Relaxed structures from a DFT study of gaseous Mo(CO)(N2); name: carbonyl(dinitrogen)molybdenum

They can include metastable forms and fragments. An ion may have rearranged or come apart. Learned potentials proposed many of the starting structures.

The neutral form of Mo(CO)(N2) (1 C, 1 Mo, 2 N and 1 O atoms, quintet), relaxed in ωB97X-D3(BJ):
5
pbc="F F F"
Mo 0.039 -0.003 0.013
C 1.927 -0.164 0.7
O 3.003 -0.255 1.092
N -1.969 0.167 -0.716
N -2.999 0.255 -1.09

The cation of Mo(CO)(N2) (1 C, 1 Mo, 2 N and 1 O atoms, charge +1, sextet), relaxed in ωB97X-D3(BJ):
5
pbc="F F F"
Mo 0.019 -0.001 0.007
C 2.083 -0.137 0.772
O 3.129 -0.206 1.161
N -2.105 0.139 -0.78
N -3.126 0.205 -1.159

The anion of Mo(CO)(N2) (1 C, 1 Mo, 2 N and 1 O atoms, charge -1, quartet), relaxed in ωB97X-D3(BJ):
5
pbc="F F F"
Mo 0.022 -0.001 0.008
C 1.865 -0.146 0.67
O 2.974 -0.233 1.069
N -1.894 0.149 -0.681
N -2.967 0.232 -1.066
